Relaxed structures from a DFT study of gaseous HfOCl2; name: dichlorooxohafnium

They can include metastable forms and fragments. An ion may have rearranged or come apart. Learned potentials proposed many of the starting structures.

The neutral form of HfOCl2 (2 Cl, 1 Hf and 1 O atoms, singlet), relaxed in ωB97X-D3(BJ):
4
pbc="F F F"
Hf -0.26 -0.013 0.029
O -0.83 1.071 -1.21
Cl 0.616 1.061 1.951
Cl 0.474 -2.119 -0.77

The cation of HfOCl2 (2 Cl, 1 Hf and 1 O atoms, charge +1, doublet), relaxed in ωB97X-D3(BJ):
4
pbc="F F F"
Hf -0.437 -0.258 0.143
O -1.028 1.103 -1.084
Cl 0.498 0.778 1.916
Cl 0.967 -1.624 -0.976

The anion of HfOCl2 (2 Cl, 1 Hf and 1 O atoms, charge -1, doublet), relaxed in ωB97X-D3(BJ):
4
pbc="F F F"
Hf -0.355 -0.026 0.042
O -0.829 1.189 -1.163
Cl 0.66 0.927 2.052
Cl 0.524 -2.09 -0.932
